Relaxed structures from a DFT study of CCCC adsorbed on Ru(10-11)

They can include metastable forms and reference structures, such as a clean host or a free molecule. Learned potentials proposed many of the starting structures, and made any amorphous part.

A slab (C4Ru56), relaxed in rev-vdW-DF2 with the first 28 atoms held:
60
Lattice="9.7555 0 0 -4.8777 9.4871 0 0 0 22.5" pbc="T T F"
Ru 3.493 0 6
Ru 8.371 1.355 6
Ru 3.493 2.711 6
Ru -1.385 4.066 6
Ru 3.493 5.421 6
Ru -1.385 6.777 6
Ru 3.493 8.132 6
Ru 0.866 0 6.343
Ru 5.743 1.355 6.343
Ru 0.866 2.711 6.343
Ru 5.744 4.066 6.343
Ru 0.866 5.421 6.343
Ru 5.744 6.777 6.343
Ru 0.866 8.132 6.343
Ru 7.241 0 8.058
Ru 2.363 1.355 8.058
Ru 7.241 2.711 8.058
Ru 2.363 4.066 8.058
Ru -2.515 5.421 8.058
Ru 2.363 6.777 8.058
Ru -2.515 8.132 8.058
Ru 4.614 0 8.401
Ru -0.264 1.355 8.401
Ru 4.614 2.711 8.401
Ru -0.264 4.066 8.401
Ru 4.614 5.421 8.401
Ru -0.264 6.777 8.401
Ru 4.614 8.132 8.401
Ru 6.109 1.367 10.126
Ru 6.101 6.787 10.132
Ru -3.662 9.477 10.131
Ru 1.201 2.714 10.153
Ru 6.09 4.08 10.15
Ru 1.238 5.413 10.165
Ru 1.248 8.149 10.161
Ru 3.48 4.032 10.447
Ru 8.349 0.026 10.457
Ru 3.465 1.343 10.491
Ru 8.339 2.726 10.488
Ru -1.387 5.444 10.501
Ru 3.466 6.761 10.469
Ru -1.397 8.13 10.478
Ru 0.092 1.351 12.139
Ru 4.999 2.726 12.134
Ru 0.106 4.045 12.14
Ru 5.006 5.421 12.131
Ru 4.974 8.141 12.122
Ru 5.002 0.062 12.202
Ru 0.167 6.77 12.207
Ru 7.22 1.39 12.426
Ru 2.32 2.686 12.419
Ru 7.206 4.075 12.423
Ru 2.307 0.056 12.486
Ru 2.441 5.313 12.531
Ru -2.528 6.739 12.497
Ru 2.415 8.167 12.528
C -1.497 8.179 13.478
C -0.163 8.329 13.841
C 1.738 6.511 13.859
C 0.984 7.596 14.078

A slab (C4Ru56), relaxed in rev-vdW-DF2 with the first 28 atoms held:
60
Lattice="9.7555 0 0 -4.8777 9.4871 0 0 0 22.5" pbc="T T F"
Ru 3.493 0 6
Ru 8.371 1.355 6
Ru 3.493 2.711 6
Ru -1.385 4.066 6
Ru 3.493 5.421 6
Ru -1.385 6.777 6
Ru 3.493 8.132 6
Ru 0.866 0 6.343
Ru 5.743 1.355 6.343
Ru 0.866 2.711 6.343
Ru 5.744 4.066 6.343
Ru 0.866 5.421 6.343
Ru 5.744 6.777 6.343
Ru 0.866 8.132 6.343
Ru 7.241 0 8.058
Ru 2.363 1.355 8.058
Ru 7.241 2.711 8.058
Ru 2.363 4.066 8.058
Ru -2.515 5.421 8.058
Ru 2.363 6.777 8.058
Ru -2.515 8.132 8.058
Ru 4.614 0 8.401
Ru -0.264 1.355 8.401
Ru 4.614 2.711 8.401
Ru -0.264 4.066 8.401
Ru 4.614 5.421 8.401
Ru -0.264 6.777 8.401
Ru 4.614 8.132 8.401
Ru 6.09 1.371 10.12
Ru 6.097 4.066 10.116
Ru 6.094 6.774 10.141
Ru 1.232 8.15 10.122
Ru -3.638 9.48 10.117
Ru 1.224 2.712 10.166
Ru 1.226 5.43 10.155
Ru 8.359 0.023 10.484
Ru 3.469 1.355 10.473
Ru 8.343 2.707 10.503
Ru 3.462 4.064 10.474
Ru -1.411 5.418 10.481
Ru 3.468 6.786 10.47
Ru -1.401 8.116 10.481
Ru 5.004 0.013 12.128
Ru 5.035 2.705 12.13
Ru 5.014 5.427 12.123
Ru 5.007 8.113 12.132
Ru 0.16 1.337 12.235
Ru 0.133 4.083 12.219
Ru 0.136 6.814 12.213
Ru 2.345 0.008 12.419
Ru 2.412 2.723 12.437
Ru 2.399 5.429 12.431
Ru 2.333 8.122 12.417
Ru 7.233 1.269 12.531
Ru 7.201 4.093 12.538
Ru -2.522 6.876 12.499
C -1.108 5.787 13.469
C 8.698 1.912 13.713
C -1.06 3.249 13.952
C -1.02 4.571 14.075

A slab (C4Ru56), relaxed in rev-vdW-DF2 with the first 28 atoms held:
60
Lattice="9.7555 0 0 -4.8777 9.4871 0 0 0 22.5" pbc="T T F"
Ru 3.493 0 6
Ru 8.371 1.355 6
Ru 3.493 2.711 6
Ru -1.385 4.066 6
Ru 3.493 5.421 6
Ru -1.385 6.777 6
Ru 3.493 8.132 6
Ru 0.866 0 6.343
Ru 5.743 1.355 6.343
Ru 0.866 2.711 6.343
Ru 5.744 4.066 6.343
Ru 0.866 5.421 6.343
Ru 5.744 6.777 6.343
Ru 0.866 8.132 6.343
Ru 7.241 0 8.058
Ru 2.363 1.355 8.058
Ru 7.241 2.711 8.058
Ru 2.363 4.066 8.058
Ru -2.515 5.421 8.058
Ru 2.363 6.777 8.058
Ru -2.515 8.132 8.058
Ru 4.614 0 8.401
Ru -0.264 1.355 8.401
Ru 4.614 2.711 8.401
Ru -0.264 4.066 8.401
Ru 4.614 5.421 8.401
Ru -0.264 6.777 8.401
Ru 4.614 8.132 8.401
Ru 1.228 0.001 10.146
Ru 6.086 1.362 10.144
Ru 1.21 2.716 10.148
Ru 6.107 4.08 10.148
Ru 1.224 5.421 10.159
Ru 6.12 6.781 10.165
Ru 1.224 8.142 10.16
Ru 8.356 0.014 10.453
Ru 3.468 1.36 10.486
Ru 8.345 2.715 10.486
Ru 3.48 4.062 10.453
Ru -1.39 5.438 10.503
Ru 3.475 6.78 10.456
Ru -1.391 8.123 10.505
Ru 0.131 1.352 12.13
Ru 5.01 2.73 12.128
Ru 4.968 0.046 12.152
Ru 0.095 4.027 12.151
Ru 5.006 5.404 12.162
Ru 5.007 8.163 12.162
Ru 0.125 6.781 12.271
Ru 2.362 0.05 12.428
Ru 7.207 1.365 12.41
Ru 2.333 2.708 12.415
Ru 7.245 4.032 12.428
Ru 2.347 5.294 12.477
Ru 2.349 8.269 12.48
Ru -2.496 6.781 12.555
C 5.58 6.788 13.698
C 1.529 6.781 13.753
C 4.244 6.776 13.853
C 2.879 6.785 13.96

A slab (C4Ru56), relaxed in rev-vdW-DF2 with the first 28 atoms held:
60
Lattice="9.7555 0 0 -4.8777 9.4871 0 0 0 22.5" pbc="T T F"
Ru 3.493 0 6
Ru 8.371 1.355 6
Ru 3.493 2.711 6
Ru -1.385 4.066 6
Ru 3.493 5.421 6
Ru -1.385 6.777 6
Ru 3.493 8.132 6
Ru 0.866 0 6.343
Ru 5.743 1.355 6.343
Ru 0.866 2.711 6.343
Ru 5.744 4.066 6.343
Ru 0.866 5.421 6.343
Ru 5.744 6.777 6.343
Ru 0.866 8.132 6.343
Ru 7.241 0 8.058
Ru 2.363 1.355 8.058
Ru 7.241 2.711 8.058
Ru 2.363 4.066 8.058
Ru -2.515 5.421 8.058
Ru 2.363 6.777 8.058
Ru -2.515 8.132 8.058
Ru 4.614 0 8.401
Ru -0.264 1.355 8.401
Ru 4.614 2.711 8.401
Ru -0.264 4.066 8.401
Ru 4.614 5.421 8.401
Ru -0.264 6.777 8.401
Ru 4.614 8.132 8.401
Ru 6.091 1.349 10.134
Ru 1.218 2.715 10.127
Ru 1.218 8.14 10.117
Ru 1.234 0.021 10.159
Ru 6.095 4.067 10.152
Ru 1.216 5.436 10.152
Ru 6.104 6.778 10.155
Ru 3.472 1.365 10.479
Ru 8.347 2.702 10.503
Ru 3.469 4.075 10.479
Ru -1.42 5.418 10.477
Ru 3.465 6.773 10.498
Ru -1.418 8.126 10.478
Ru 3.466 9.486 10.463
Ru 4.995 2.707 12.141
Ru 0.126 4.083 12.135
Ru 0.146 6.786 12.14
Ru 0.15 9.476 12.135
Ru 0.117 1.364 12.22
Ru 5.004 5.37 12.194
Ru 5.033 8.175 12.166
Ru 2.432 0.068 12.44
Ru 2.322 2.716 12.419
Ru 7.244 4.025 12.428
Ru 2.321 5.397 12.424
Ru 7.213 1.424 12.511
Ru -2.453 6.767 12.489
Ru 2.325 8.101 12.537
C 8.573 0.275 13.436
C 5.637 6.637 13.68
C 3.831 8.48 13.973
C 4.832 7.577 14.195

A slab (C4Ru56), relaxed in rev-vdW-DF2 with the first 28 atoms held:
60
Lattice="9.7555 0 0 -4.8777 9.4871 0 0 0 22.5" pbc="T T F"
Ru 3.493 0 6
Ru 8.371 1.355 6
Ru 3.493 2.711 6
Ru -1.385 4.066 6
Ru 3.493 5.421 6
Ru -1.385 6.777 6
Ru 3.493 8.132 6
Ru 0.866 0 6.343
Ru 5.743 1.355 6.343
Ru 0.866 2.711 6.343
Ru 5.744 4.066 6.343
Ru 0.866 5.421 6.343
Ru 5.744 6.777 6.343
Ru 0.866 8.132 6.343
Ru 7.241 0 8.058
Ru 2.363 1.355 8.058
Ru 7.241 2.711 8.058
Ru 2.363 4.066 8.058
Ru -2.515 5.421 8.058
Ru 2.363 6.777 8.058
Ru -2.515 8.132 8.058
Ru 4.614 0 8.401
Ru -0.264 1.355 8.401
Ru 4.614 2.711 8.401
Ru -0.264 4.066 8.401
Ru 4.614 5.421 8.401
Ru -0.264 6.777 8.401
Ru 4.614 8.132 8.401
Ru 6.105 1.359 10.128
Ru 6.101 6.788 10.124
Ru -3.667 9.478 10.139
Ru 1.214 2.718 10.152
Ru 6.093 4.085 10.154
Ru 1.248 5.409 10.157
Ru 1.25 8.159 10.169
Ru 3.488 4.043 10.449
Ru 8.354 0.021 10.468
Ru 3.461 1.352 10.486
Ru 8.334 2.725 10.484
Ru -1.4 5.43 10.489
Ru 3.473 6.774 10.483
Ru -1.407 8.124 10.462
Ru 0.098 1.36 12.145
Ru 5.003 2.735 12.139
Ru 0.122 4.041 12.132
Ru 5.038 5.436 12.141
Ru 0.158 6.758 12.113
Ru 5.024 8.133 12.142
Ru 4.978 0.025 12.205
Ru 7.188 1.348 12.423
Ru 2.329 2.73 12.419
Ru 7.219 4.044 12.428
Ru 2.306 0.126 12.496
Ru 2.442 5.378 12.509
Ru 2.41 8.143 12.529
Ru -2.514 6.751 12.565
C -1.26 8.477 13.397
C 1.554 6.635 13.818
C -1.005 7.22 13.98
C 0.293 6.796 14.209
